Relaxed point defects in KTeBiO6 (P312)

Each is one defect in a periodic cell, named by the atoms that it adds and removes. Nearby atoms may have rearranged, and its site needn't be the most stable one. Unless it was free, the lattice is the bulk crystal's, which may come from another functional.

One Te vacancy (Bi8K8O48Te7, charge -3, atomic moments summing to 0.8 μB), loosely relaxed in r2SCAN:
71
Lattice="-5.4116 -9.3732 0 -10.8233 0 0 0 0 -11.8773" pbc="T T T"
K -8.114 -4.761 -11.789
K -2.8 -4.642 -11.76
K -5.356 -9.207 -11.693
K -5.446 -0.004 -11.699
O -5.766 -4.539 -10.619
O -14.472 -6.762 -10.429
O -6.504 -7.288 -10.33
O -9.312 -6.383 -10.094
O -9.052 -2.864 -10.062
O -11.814 -7.533 -9.975
O -11.52 -4.794 -10.004
O -3.578 -2.845 -10.002
O -6.477 -1.861 -10.033
O -1.128 -1.689 -10.027
O -8.693 -0.171 -10.021
O -3.353 -0.086 -10.03
Bi -7.925 -7.698 -9.004
Te -10.803 -6.262 -8.903
Bi -5.374 -3.351 -8.881
Bi -10.826 -3.103 -8.911
Te -8.051 -1.605 -8.929
Te -2.743 -1.515 -8.898
Bi -13.615 -7.807 -8.786
O -9.773 -7.512 -7.847
O -10.13 -4.779 -7.808
O -7.238 -2.928 -7.824
O -1.769 -2.81 -7.765
O -4.295 -1.751 -7.79
O -9.665 -1.716 -7.801
O -7.346 -0.191 -7.826
O -2.037 -0.094 -7.817
O -12.298 -6.415 -7.722
O -5.054 -4.842 -7.612
O -14.971 -7.531 -7.368
O -7.173 -6.574 -7.374
K -10.754 -9.325 -6.095
K -5.456 -9.325 -6.061
K -2.888 -4.802 -6.13
K -8.103 -4.584 -5.997
O -11.749 -7.542 -4.089
O -6.344 -7.533 -4.085
O -9.26 -6.396 -4.078
O -3.843 -6.384 -4.081
O -11.493 -4.804 -4.087
O -6.081 -4.794 -4.091
O -9.052 -2.846 -4.068
O -3.638 -2.839 -4.087
O -6.562 -1.703 -4.08
O -1.14 -1.704 -4.077
O -8.794 -0.122 -4.076
O -3.375 -0.114 -4.082
Bi -13.544 -7.803 -2.973
Bi -8.125 -7.806 -2.957
Te -10.839 -6.247 -2.964
Te -5.424 -6.239 -2.973
Bi -10.842 -3.122 -2.954
Bi -5.428 -3.113 -2.964
Te -2.719 -1.554 -2.961
Te -8.135 -1.556 -2.947
O -4.508 -7.532 -1.857
O -7.001 -6.384 -1.855
O -4.763 -4.798 -1.855
O -9.916 -7.532 -1.834
O -12.417 -6.395 -1.847
O -10.184 -4.808 -1.836
O -1.81 -2.852 -1.839
O -7.211 -2.842 -1.83
O -9.713 -1.709 -1.828
O -4.297 -1.702 -1.839
O -7.478 -0.109 -1.834
O -2.057 -0.119 -1.835

One Te vacancy (Bi8K8O48Te7, charge -1, atomic moments summing to 2.5 μB), loosely relaxed in r2SCAN:
71
Lattice="-5.4116 -9.3732 0 -10.8233 0 0 0 0 -11.8773" pbc="T T T"
K -8.157 -4.734 -11.863
K -10.785 -9.356 -11.812
K -5.454 -9.273 -11.799
K -2.829 -4.719 -11.798
O -5.863 -4.537 -10.48
O -11.829 -7.512 -10.075
O -4.064 -6.505 -10.085
O -9.257 -6.426 -10.088
O -11.477 -4.811 -10.069
O -9.045 -2.833 -10.077
O -6.538 -1.713 -10.075
O -8.801 -0.115 -10.076
O -6.256 -7.328 -10.038
O -3.593 -2.789 -10.035
O -1.11 -1.709 -10.047
O -3.268 -0.036 -10.033
Te -10.822 -6.288 -8.959
Te -8.121 -1.531 -8.958
Bi -13.667 -7.742 -8.943
Bi -7.969 -7.694 -8.892
Bi -10.819 -3.132 -8.938
Bi -5.402 -3.144 -8.947
Te -2.684 -1.499 -8.911
O -7.483 -0.081 -7.854
O -9.858 -7.533 -7.835
O -12.389 -6.403 -7.833
O -10.169 -4.82 -7.831
O -7.205 -2.834 -7.849
O -1.766 -2.819 -7.79
O -9.689 -1.726 -7.811
O -4.28 -1.7 -7.816
O -2.034 -0.094 -7.773
O -6.924 -6.46 -7.609
O -4.829 -4.504 -7.433
O -15.028 -7.625 -7.336
K -10.85 -9.354 -6.038
K -13.436 -4.771 -5.959
K -8.107 -4.628 -6.006
K -0.069 -0.111 -5.944
O -11.749 -7.552 -4.085
O -6.328 -7.572 -4.088
O -9.25 -6.422 -4.09
O -3.828 -6.421 -4.079
O -11.467 -4.824 -4.071
O -6.08 -4.838 -4.095
O -9.061 -2.87 -4.072
O -3.633 -2.886 -4.088
O -1.143 -1.765 -4.072
O -6.562 -1.749 -4.095
O -3.36 -0.154 -4.098
O -8.777 -0.141 -4.079
Bi -13.531 -7.833 -2.957
Bi -8.12 -7.839 -2.982
Te -10.822 -6.274 -2.957
Te -5.414 -6.273 -2.973
Bi -5.425 -3.154 -2.979
Te -8.128 -1.583 -2.955
Te -2.722 -1.596 -2.96
Bi -10.833 -3.146 -2.928
O -4.776 -4.828 -1.851
O -9.891 -7.555 -1.84
O -4.488 -7.552 -1.842
O -12.396 -6.432 -1.831
O -6.986 -6.449 -1.845
O -10.177 -4.834 -1.826
O -7.201 -2.871 -1.842
O -1.803 -2.879 -1.824
O -9.701 -1.732 -1.823
O -4.301 -1.747 -1.847
O -7.464 -0.143 -1.835
O -2.068 -0.147 -1.849

One interstitial Bi atom (Bi9K8O48Te8, charge +3), loosely relaxed in r2SCAN:
73
Lattice="-5.4116 -9.3732 0 -10.8233 0 0 0 0 -11.8773" pbc="T T T"
Bi -6.367 -0.181 -11.634
O -8.34 -0.141 -10.411
O -11.432 -4.862 -10.166
O -9.104 -2.821 -10.197
O -6.514 -1.896 -10.181
O -11.739 -7.639 -10.136
O -3.962 -6.575 -10.113
O -3.684 -2.906 -10.051
O -1.247 -1.692 -10.054
O -6.147 -4.959 -9.999
O -6.489 -7.698 -9.909
O -9.194 -6.507 -9.947
O -3.542 -0.149 -9.848
Bi -13.546 -7.818 -8.965
Te -10.81 -6.236 -8.961
Bi -10.887 -3.128 -9.031
Te -8.121 -1.648 -9.046
Te -5.484 -6.41 -8.886
Bi -5.391 -3.321 -8.898
Te -2.794 -1.645 -8.867
Bi -8.205 -7.906 -8.619
O -9.729 -1.629 -8.009
O -7.466 -0.185 -7.973
O -12.447 -6.372 -7.943
O -10.192 -4.766 -7.875
O -7.234 -2.913 -7.924
O -4.495 -7.723 -7.839
O -4.744 -4.992 -7.795
O -1.803 -2.947 -7.843
O -10.052 -7.516 -7.706
O -4.358 -1.904 -7.736
O -6.974 -6.519 -7.637
O -2.16 -0.27 -7.637
K -8.167 -4.607 -5.889
K -2.718 -4.649 -5.885
K -10.793 -0.092 -5.874
K -5.554 -0.081 -5.884
O -6.36 -7.354 -4.237
O -9.412 -6.442 -4.248
O -3.322 -0.21 -4.237
O -11.932 -7.525 -4.078
O -1.099 -1.813 -4.076
O -3.929 -6.228 -4
O -11.55 -4.808 -4.021
O -6.179 -4.61 -3.971
O -3.656 -2.87 -3.964
O -8.98 -2.853 -3.892
O -6.587 -1.582 -3.85
O -8.85 -0.092 -3.859
Bi -8.165 -7.815 -3.268
Te -10.892 -6.296 -2.982
Te -2.663 -1.551 -2.964
Bi -13.681 -7.674 -2.907
Te -5.555 -6.124 -2.944
Bi -10.832 -3.177 -2.872
Bi -5.41 -3.008 -2.798
Te -8.171 -1.519 -2.758
O -9.933 -7.659 -2.004
O -1.969 -0.018 -2.024
O -7.182 -6.422 -1.945
O -4.649 -7.442 -1.819
O -12.405 -6.456 -1.751
O -10.161 -4.91 -1.831
O -1.768 -2.779 -1.753
O -4.229 -1.566 -1.77
O -4.957 -4.754 -1.687
O -9.711 -1.811 -1.651
O -13.105 -9.341 -1.554
O -7.07 -2.522 -1.487
K -8.101 -4.593 -0.055
K -8.286 -8.024 -0.021
K -2.769 -4.685 -0.03
K -10.719 -0.036 -0.005

One interstitial Te atom (Bi8K8O48Te9, charge +6), loosely relaxed in r2SCAN:
73
Lattice="-5.4116 -9.3732 0 -10.8233 0 0 0 0 -11.8773" pbc="T T T"
O -11.631 -7.458 -10.538
O -9.368 -6.354 -10.535
O -11.456 -4.944 -10.536
O -6.281 -7.445 -10.169
O -1.237 -1.721 -10.166
O -8.711 -0.211 -10.18
O -3.815 -6.365 -10.065
O -9.017 -2.889 -10.068
O -3.401 -0.125 -10.063
O -5.948 -4.726 -9.986
O -3.756 -2.797 -9.981
O -6.525 -1.867 -9.991
Bi -13.703 -7.903 -9.037
Bi -7.947 -7.925 -9.03
Te -10.817 -6.251 -9.048
Bi -10.81 -2.926 -9.03
Te -5.414 -6.196 -8.917
Te -8.068 -1.587 -8.927
Te -2.751 -1.597 -8.914
Bi -5.411 -3.128 -8.697
O -9.82 -7.503 -8.1
O -12.402 -6.49 -8.104
O -10.233 -4.76 -8.101
O -4.569 -7.582 -7.867
O -7.081 -6.394 -7.912
O -1.745 -2.94 -7.908
O -9.688 -1.617 -7.872
O -1.973 -0.174 -7.861
O -7.398 -0.047 -7.922
O -4.8 -4.866 -7.659
O -7.226 -2.786 -7.667
O -4.214 -1.725 -7.66
K -16.231 -9.371 -5.942
K -10.827 -9.297 -5.943
K -13.463 -4.732 -5.942
K -8.18 -4.724 -5.943
O -6.023 -4.868 -4.221
O -3.599 -2.788 -4.228
O -6.614 -1.726 -4.226
O -6.245 -7.583 -4.013
O -3.74 -6.389 -3.964
O -9.075 -2.942 -3.971
O -1.135 -1.625 -4.026
O -8.853 -0.17 -4.015
O -3.418 -0.043 -3.978
O -11.823 -7.499 -3.784
O -9.241 -6.489 -3.785
O -11.409 -4.756 -3.785
Bi -5.412 -3.126 -3.191
Te -5.408 -6.195 -2.959
Te -8.072 -1.595 -2.966
Te -2.757 -1.587 -2.974
Bi -7.939 -7.902 -2.854
Bi -10.835 -2.923 -2.855
Bi -13.696 -7.92 -2.847
Te -10.823 -6.247 -2.838
O -4.877 -4.719 -1.896
O -7.062 -2.79 -1.899
O -4.298 -1.858 -1.906
O -7.01 -6.366 -1.816
O -1.808 -2.886 -1.823
O -7.418 -0.125 -1.819
O -4.538 -7.44 -1.706
O -9.587 -1.721 -1.715
O -2.106 -0.215 -1.721
O -10.008 -7.457 -1.35
O -10.184 -4.943 -1.352
O -12.272 -6.351 -1.348
Te -10.819 -6.251 -0.005
K -7.632 -4.408 -0.004
K -3.185 -4.408 -0.004
K -5.407 -0.561 -0.005
K -0.004 -0.005 -0.004

One interstitial Te atom (Bi8K8O48Te9, charge +5, atomic moments summing to 0.9 μB), loosely relaxed in r2SCAN:
73
Lattice="-5.4116 -9.3732 0 -10.8233 0 0 0 0 -11.8773" pbc="T T T"
O -11.692 -7.443 -10.381
O -9.35 -6.407 -10.378
O -11.418 -4.897 -10.381
O -6.289 -7.458 -10.151
O -8.717 -0.201 -10.16
O -3.81 -6.372 -10.067
O -9.024 -2.893 -10.068
O -1.223 -1.716 -10.147
O -3.405 -0.115 -10.064
O -5.952 -4.739 -9.99
O -3.743 -2.792 -9.986
O -6.533 -1.858 -9.997
Bi -13.653 -7.886 -9.031
Bi -7.991 -7.886 -9.027
Te -10.822 -6.249 -8.952
Bi -10.823 -2.978 -9.026
Te -5.403 -6.212 -8.918
Te -8.083 -1.592 -8.927
Te -2.745 -1.576 -8.915
Bi -5.411 -3.127 -8.717
O -9.826 -7.508 -7.993
O -12.412 -6.481 -7.996
O -10.229 -4.757 -7.993
O -4.54 -7.581 -7.865
O -7.06 -6.393 -7.897
O -1.757 -2.916 -7.893
O -9.698 -1.647 -7.87
O -7.409 -0.067 -7.907
O -1.993 -0.144 -7.86
O -4.786 -4.861 -7.68
O -7.227 -2.803 -7.684
O -4.226 -1.716 -7.679
K -10.825 -9.312 -5.943
K -13.475 -4.722 -5.944
K -8.17 -4.719 -5.942
K -10.823 -0.002 -5.943
O -6.039 -4.86 -4.201
O -3.596 -2.805 -4.207
O -6.599 -1.715 -4.206
O -6.276 -7.579 -4.018
O -3.764 -6.39 -3.982
O -9.063 -2.922 -3.984
O -1.119 -1.657 -4.025
O -8.834 -0.147 -4.021
O -3.404 -0.067 -3.992
O -11.818 -7.51 -3.892
O -9.234 -6.484 -3.893
O -11.416 -4.757 -3.892
Bi -5.411 -3.125 -3.168
Te -5.421 -6.21 -2.96
Te -8.077 -1.576 -2.965
Te -2.734 -1.593 -2.971
Bi -13.655 -7.885 -2.857
Bi -7.989 -7.887 -2.86
Te -10.823 -6.25 -2.935
Bi -10.823 -2.98 -2.857
O -4.872 -4.734 -1.891
O -7.075 -2.786 -1.893
O -4.285 -1.849 -1.898
O -7.017 -6.372 -1.816
O -1.799 -2.892 -1.818
O -7.42 -0.115 -1.818
O -4.532 -7.454 -1.73
O -9.6 -1.721 -1.733
O -2.096 -0.203 -1.739
O -9.949 -7.444 -1.507
O -12.29 -6.407 -1.505
O -10.222 -4.898 -1.508
Te -10.819 -6.249 -0.005
K -7.652 -4.42 -0.004
K -3.166 -4.422 -0.003
K -5.409 -0.534 -0.005
K -0.001 -0.002 -0.004

O in place of one K atom (Bi8K7O49Te8, charge +1), loosely relaxed in r2SCAN:
72
Lattice="-5.4116 -9.3732 0 -10.8233 0 0 0 0 -11.8773" pbc="T T T"
O -4.553 -7.639 -11.797
O -4.007 -6.781 -10.7
O -11.748 -7.555 -10.217
O -6.093 -4.871 -10.16
O -8.763 -0.344 -10.165
O -6.571 -7.598 -10.132
O -11.519 -4.795 -10.089
O -6.54 -1.869 -10.073
O -9.311 -6.427 -10.033
O -9.046 -3.021 -9.976
O -3.602 -2.932 -9.993
O -1.171 -1.723 -9.956
O -3.49 -0.232 -9.945
Bi -13.517 -8.007 -9.18
Te -5.618 -6.354 -9.059
Te -10.93 -6.261 -8.991
Bi -8.281 -7.894 -8.905
Bi -5.393 -3.225 -8.942
Bi -10.863 -3.144 -8.898
Te -8.107 -1.707 -8.932
Te -2.733 -1.625 -8.829
O -4.513 -7.634 -8.168
O -12.608 -6.476 -8.018
O -4.702 -5.019 -8
O -7.459 -0.188 -7.904
O -10.078 -7.572 -7.83
O -7.053 -6.484 -7.813
O -10.346 -4.877 -7.771
O -7.152 -2.959 -7.786
O -9.655 -1.802 -7.769
O -1.782 -2.88 -7.703
O -4.309 -1.872 -7.722
O -2.16 -0.131 -7.717
K -16.19 -9.366 -5.954
K -5.426 -0.02 -5.95
K -13.518 -4.786 -5.937
K -8.227 -4.688 -5.948
O -3.701 -2.809 -4.186
O -9.073 -2.731 -4.153
O -1.134 -1.77 -4.201
O -9.128 -6.452 -4.052
O -11.381 -4.861 -4.118
O -6.044 -4.783 -4.053
O -6.616 -1.599 -4.072
O -3.284 -0.077 -4.15
O -11.697 -7.559 -3.973
O -14.226 -9.341 -3.899
O -6.162 -7.526 -3.867
O -3.779 -6.375 -3.633
Te -2.688 -1.571 -3.068
Bi -10.827 -3.123 -3.014
Bi -5.451 -2.997 -3.007
Bi -8.038 -7.868 -2.887
Te -10.701 -6.244 -2.94
Te -8.186 -1.533 -2.916
Te -5.467 -6.088 -2.788
Bi -13.364 -7.817 -2.707
O -1.834 -2.926 -1.985
O -10.08 -4.762 -1.883
O -7.231 -2.855 -1.879
O -4.258 -1.657 -1.922
O -1.979 -0.206 -1.885
O -9.804 -7.524 -1.785
O -9.748 -1.745 -1.829
O -12.224 -6.363 -1.72
O -6.98 -6.407 -1.687
O -4.881 -4.611 -1.725
O -7.445 -0.192 -1.688
O -4.167 -7.119 -1.212
K -2.65 -4.533 -0.066
K -8.194 -4.662 0
K -5.311 -0.105 0

O in place of one K atom (Bi8K7O49Te8, charge +3), loosely relaxed in r2SCAN:
72
Lattice="-5.4116 -9.3732 0 -10.8233 0 0 0 0 -11.8773" pbc="T T T"
K -8.153 -4.701 -11.848
K -2.762 -4.728 -11.797
K -5.396 -0.035 -11.817
O -11.805 -7.537 -10.082
O -9.086 -2.804 -10.082
O -8.801 -0.111 -10.054
O -6.312 -7.634 -9.958
O -9.269 -6.444 -10.027
O -3.861 -6.386 -9.996
O -6.123 -4.893 -10.024
O -11.45 -4.81 -9.968
O -6.561 -1.74 -10.014
O -3.208 -0.195 -10.033
O -3.746 -2.786 -9.911
Bi -13.576 -7.814 -8.926
Bi -8.097 -7.796 -8.891
Te -10.844 -6.368 -8.907
Te -5.42 -6.299 -8.87
Bi -5.577 -3.228 -8.882
Te -8.147 -1.513 -8.931
Bi -10.623 -3.311 -8.789
Te -3.031 -1.506 -8.683
O -1.691 -2.702 -8.133
O -9.932 -7.685 -7.844
O -12.397 -6.465 -7.781
O -7.359 -2.892 -7.813
O -9.765 -1.709 -7.79
O -7.517 -0.121 -7.772
O -4.471 -7.525 -7.723
O -6.995 -6.438 -7.729
O -10.134 -4.972 -7.692
O -4.825 -4.82 -7.749
O -4.486 -1.835 -7.572
O -2.27 -0.126 -7.618
K -5.429 -9.312 -5.873
K -2.806 -4.84 -5.899
K -10.859 -9.307 -5.845
K -8.083 -4.722 -5.817
O -9.251 -6.52 -4.068
O -11.477 -4.943 -4.12
O -3.696 -2.869 -4.087
O -11.786 -7.641 -3.957
O -1.134 -1.768 -4.046
O -6.563 -1.691 -4.022
O -6.261 -7.596 -3.875
O -3.854 -6.386 -3.908
O -6.102 -4.838 -3.95
O -9.089 -2.786 -3.904
O -8.858 -0.083 -3.91
O -3.294 -0.127 -3.947
Bi -10.918 -3.28 -2.998
Te -2.734 -1.668 -2.954
Bi -8.085 -7.796 -2.86
Te -10.804 -6.348 -2.926
Bi -5.458 -3.129 -2.895
Te -8.084 -1.493 -2.886
Bi -13.547 -7.775 -2.782
Te -5.414 -6.222 -2.771
O -10.128 -4.854 -1.873
O -9.856 -7.578 -1.753
O -1.833 -2.969 -1.844
O -7.247 -2.799 -1.76
O -4.269 -1.733 -1.797
O -12.325 -6.407 -1.734
O -7.001 -6.425 -1.679
O -4.828 -4.729 -1.68
O -2.046 -0.235 -1.654
O -7.548 -0.121 -1.666
O -4.413 -7.385 -1.579
O -9.835 -1.837 -1.649
O -5.746 -9.313 -1.37
O -10.55 -0.836 -0.731

O in place of one K atom (Bi8K7O49Te8, charge -1, atomic moments summing to 1.7 μB), loosely relaxed in r2SCAN:
72
Lattice="-5.4116 -9.3732 0 -10.8233 0 0 0 0 -11.8773" pbc="T T T"
K -2.833 -4.718 -11.876
O -1.058 -0.56 -11.179
O -1.219 -1.454 -10.257
O -11.603 -4.99 -10.115
O -11.752 -7.669 -9.99
O -6.362 -7.479 -10
O -9.3 -6.399 -10.045
O -3.826 -6.431 -9.987
O -5.978 -4.788 -9.985
O -8.687 -2.959 -10.013
O -8.713 -0.213 -10.007
O -3.612 -2.76 -9.934
O -6.374 -1.66 -9.873
O -3.522 -0.038 -9.879
Bi -10.698 -3.185 -9.151
Bi -13.559 -7.895 -8.907
Bi -8.133 -7.694 -8.881
Te -10.904 -6.298 -8.92
Te -5.387 -6.26 -8.862
Bi -5.367 -3.155 -8.795
Te -8.025 -1.605 -8.838
Te -2.822 -1.429 -8.769
O -10.271 -4.834 -7.852
O -1.673 -2.645 -7.932
O -4.518 -7.589 -7.767
O -9.908 -7.499 -7.755
O -12.454 -6.486 -7.773
O -9.607 -1.822 -7.806
O -7.479 -9.366 -7.739
O -6.974 -6.325 -7.741
O -4.68 -4.843 -7.726
O -7.091 -2.85 -7.652
O -7.476 -0.131 -7.703
O -4.271 -1.747 -7.595
K -8.253 -4.667 -5.957
K -13.385 -4.621 -5.985
K -10.778 -0.125 -5.97
K -10.864 -9.313 -5.909
O -6.069 -4.832 -4.161
O -6.335 -7.57 -4.131
O -11.764 -7.51 -4.096
O -9.262 -6.428 -4.091
O -3.83 -6.415 -4.139
O -11.453 -4.795 -4.056
O -3.633 -2.862 -4.134
O -9.076 -2.843 -4.1
O -1.14 -1.77 -4.096
O -6.567 -1.746 -4.149
O -8.766 -0.119 -4.11
O -3.358 -0.142 -4.135
Bi -13.543 -7.812 -2.968
Bi -8.113 -7.842 -2.989
Te -5.415 -6.27 -3.025
Bi -5.43 -3.148 -3.04
Te -8.125 -1.566 -2.99
Te -2.719 -1.581 -2.989
Te -10.825 -6.257 -2.949
Bi -10.82 -3.118 -2.905
O -4.491 -7.515 -1.869
O -6.998 -6.398 -1.913
O -4.787 -4.81 -1.9
O -7.188 -2.863 -1.888
O -4.306 -1.756 -1.883
O -7.42 -0.131 -1.9
O -2.086 -0.144 -1.871
O -9.896 -7.554 -1.849
O -12.401 -6.416 -1.831
O -10.167 -4.824 -1.809
O -1.813 -2.862 -1.833
O -9.667 -1.72 -1.83
K -8.008 -4.76 -0.018
K -5.424 -0.039 -0.001

O in place of one K atom (Bi8K7O49Te8, charge -3), loosely relaxed in r2SCAN:
72
Lattice="-5.4116 -9.3732 0 -10.8233 0 0 0 0 -11.8773" pbc="T T T"
K -8.037 -4.722 -11.867
K -5.419 -0.053 -11.866
K -2.785 -4.667 -11.847
O -1.189 -0.746 -11.314
O -1.492 -1.789 -10.518
O -11.511 -5.035 -10.195
O -9.252 -6.481 -10.109
O -11.738 -7.697 -9.982
O -6.31 -7.488 -10.006
O -3.734 -2.845 -9.961
O -3.815 -6.376 -9.942
O -6.051 -4.804 -9.933
O -8.582 -2.932 -9.936
O -8.736 -0.177 -9.935
O -3.562 -0.101 -9.888
O -6.371 -1.561 -9.765
Bi -10.702 -3.14 -9.21
Te -10.841 -6.298 -8.972
Bi -13.537 -7.855 -8.875
Bi -8.103 -7.785 -8.936
Te -2.808 -1.543 -8.853
Te -5.399 -6.259 -8.837
Bi -5.42 -3.149 -8.752
Te -8.038 -1.56 -8.755
O -1.755 -2.79 -7.951
O -10.199 -4.836 -7.928
O -1.978 -0.097 -7.854
O -9.869 -7.516 -7.792
O -12.389 -6.447 -7.791
O -4.498 -7.561 -7.735
O -6.99 -6.408 -7.735
O -4.743 -4.851 -7.675
O -9.6 -1.806 -7.734
O -4.245 -1.74 -7.62
O -7.492 -0.07 -7.62
O -7.081 -2.783 -7.543
K -8.267 -4.687 -5.978
K -13.397 -4.613 -5.999
K -10.788 -0.091 -5.971
K -10.818 -9.311 -5.919
O -3.818 -6.388 -4.156
O -6.057 -4.797 -4.177
O -11.755 -7.496 -4.096
O -6.312 -7.526 -4.138
O -9.274 -6.397 -4.079
O -11.452 -4.779 -4.064
O -9.055 -2.832 -4.093
O -3.618 -2.837 -4.129
O -6.569 -1.703 -4.128
O -1.125 -1.718 -4.065
O -8.768 -0.114 -4.109
O -3.355 -0.15 -4.122
Bi -13.542 -7.794 -2.974
Bi -8.106 -7.819 -2.952
Te -5.402 -6.234 -3.04
Bi -5.419 -3.121 -3.037
Te -8.125 -1.551 -2.975
Te -2.72 -1.563 -2.967
Te -10.824 -6.235 -2.945
Bi -10.818 -3.098 -2.901
O -4.495 -7.492 -1.886
O -6.963 -6.32 -1.914
O -4.739 -4.789 -1.923
O -1.839 -2.891 -1.855
O -7.182 -2.835 -1.861
O -4.308 -1.736 -1.866
O -7.428 -0.116 -1.879
O -9.936 -7.518 -1.822
O -12.414 -6.374 -1.844
O -10.172 -4.803 -1.8
O -9.66 -1.699 -1.82
O -2.105 -0.152 -1.806

O in place of one K atom (Bi8K7O49Te8, charge +2, atomic moments summing to 0.9 μB), loosely relaxed in r2SCAN:
72
Lattice="-5.4116 -9.3732 0 -10.8233 0 0 0 0 -11.8773" pbc="T T T"
K -8.101 -4.703 -11.873
K -5.337 -0.113 -11.875
O -4.439 -7.612 -11.778
O -14.7 -6.83 -10.804
O -11.768 -7.573 -10.199
O -9.296 -6.456 -10.052
O -11.515 -4.823 -10.124
O -8.789 -0.301 -10.108
O -6.509 -7.531 -9.999
O -6.006 -4.89 -10.047
O -9.042 -3.007 -10.007
O -6.549 -1.854 -10.035
O -1.182 -1.748 -9.992
O -3.479 -0.26 -9.965
O -3.617 -2.978 -9.936
Bi -13.488 -8.02 -9.082
Te -10.917 -6.269 -9.011
Bi -8.298 -7.927 -8.905
Bi -10.866 -3.164 -8.942
Bi -5.401 -3.179 -8.857
Te -8.132 -1.712 -8.917
Te -5.703 -6.291 -8.8
Te -2.717 -1.641 -8.832
O -4.478 -7.548 -8.087
O -12.595 -6.452 -8
O -10.094 -7.59 -7.847
O -10.332 -4.883 -7.807
O -7.195 -2.963 -7.767
O -9.689 -1.821 -7.784
O -7.476 -0.217 -7.841
O -7.167 -6.522 -7.657
O -4.854 -4.935 -7.743
O -1.764 -2.891 -7.716
O -4.286 -1.824 -7.698
O -2.133 -0.144 -7.735
K -10.802 -0.046 -5.964
K -5.409 -0.019 -5.953
K -13.472 -4.755 -5.933
K -8.326 -4.645 -5.947
O -6.075 -4.695 -4.219
O -3.662 -2.832 -4.173
O -1.11 -1.766 -4.168
O -3.315 -0.118 -4.152
O -11.664 -7.524 -4.051
O -6.29 -7.484 -4.073
O -9.124 -6.417 -4.051
O -11.357 -4.82 -4.113
O -9.058 -2.746 -4.122
O -6.604 -1.581 -4.075
O -14.23 -9.368 -3.94
O -3.838 -6.46 -3.718
Te -2.669 -1.581 -3.052
Te -10.701 -6.218 -2.955
Te -5.56 -6.057 -3.037
Bi -10.806 -3.11 -2.968
Bi -5.429 -2.98 -3.035
Bi -8.082 -7.889 -2.935
Te -8.168 -1.539 -2.911
Bi -13.326 -7.837 -2.832
O -4.885 -4.698 -1.874
O -1.813 -2.911 -1.949
O -7.191 -2.85 -1.877
O -4.238 -1.68 -1.904
O -1.967 -0.18 -1.902
O -9.837 -7.527 -1.81
O -12.284 -6.355 -1.799
O -6.931 -6.449 -1.793
O -10.096 -4.773 -1.84
O -9.713 -1.727 -1.801
O -7.438 -0.159 -1.722
O -14.921 -7.173 -1.108
K -2.697 -4.541 -0.086

O in place of one K atom (Bi8K7O49Te8, charge -2, atomic moments summing to 0.8 μB), loosely relaxed in r2SCAN:
72
Lattice="-5.4116 -9.3732 0 -10.8233 0 0 0 0 -11.8773" pbc="T T T"
K -7.983 -4.772 -11.832
K -2.846 -4.704 -11.823
K -5.439 -0.064 -11.825
O -1.194 -0.442 -11.185
O -1.452 -1.533 -10.491
O -11.616 -5.092 -10.197
O -9.308 -6.455 -10.097
O -6.363 -7.426 -10.019
O -3.82 -6.446 -9.965
O -5.957 -4.766 -9.959
O -11.763 -7.761 -9.943
O -8.487 -3.023 -9.904
O -3.659 -2.787 -9.943
O -8.735 -0.261 -9.924
O -3.588 -0.035 -9.85
O -6.317 -1.559 -9.725
Bi -10.671 -3.176 -9.307
Te -10.917 -6.31 -8.962
Bi -13.572 -7.92 -8.867
Bi -8.135 -7.71 -8.904
Te -5.386 -6.251 -8.85
Te -2.787 -1.449 -8.825
Bi -5.355 -3.136 -8.746
Te -8.002 -1.632 -8.734
O -1.653 -2.659 -7.985
O -10.29 -4.827 -7.942
O -7.412 -9.371 -7.805
O -9.894 -7.474 -7.758
O -12.454 -6.495 -7.772
O -9.578 -1.914 -7.752
O -4.543 -7.592 -7.75
O -6.986 -6.325 -7.745
O -4.671 -4.854 -7.701
O -4.199 -1.751 -7.583
O -7.531 -0.115 -7.596
O -7.003 -2.812 -7.511
K -13.325 -4.548 -6.08
K -10.837 -9.322 -5.966
K -8.333 -4.647 -6.044
K -10.755 -0.182 -6.038
O -3.828 -6.401 -4.154
O -6.081 -4.815 -4.164
O -6.336 -7.57 -4.141
O -11.755 -7.512 -4.101
O -9.254 -6.414 -4.089
O -11.443 -4.788 -4.069
O -3.634 -2.853 -4.13
O -9.065 -2.838 -4.081
O -1.136 -1.753 -4.086
O -6.565 -1.716 -4.118
O -8.769 -0.117 -4.107
O -3.362 -0.138 -4.131
Bi -13.543 -7.802 -2.981
Bi -8.112 -7.835 -2.991
Te -10.822 -6.251 -2.954
Te -5.417 -6.261 -3.045
Bi -5.432 -3.135 -3.035
Te -8.127 -1.553 -2.968
Te -2.72 -1.576 -2.983
Bi -10.824 -3.113 -2.904
O -9.899 -7.552 -1.855
O -4.496 -7.505 -1.888
O -6.999 -6.382 -1.928
O -4.781 -4.807 -1.915
O -7.182 -2.843 -1.859
O -4.306 -1.748 -1.876
O -7.442 -0.109 -1.874
O -2.089 -0.136 -1.867
O -12.406 -6.399 -1.849
O -10.164 -4.818 -1.812
O -1.821 -2.869 -1.839
O -9.677 -1.713 -1.823
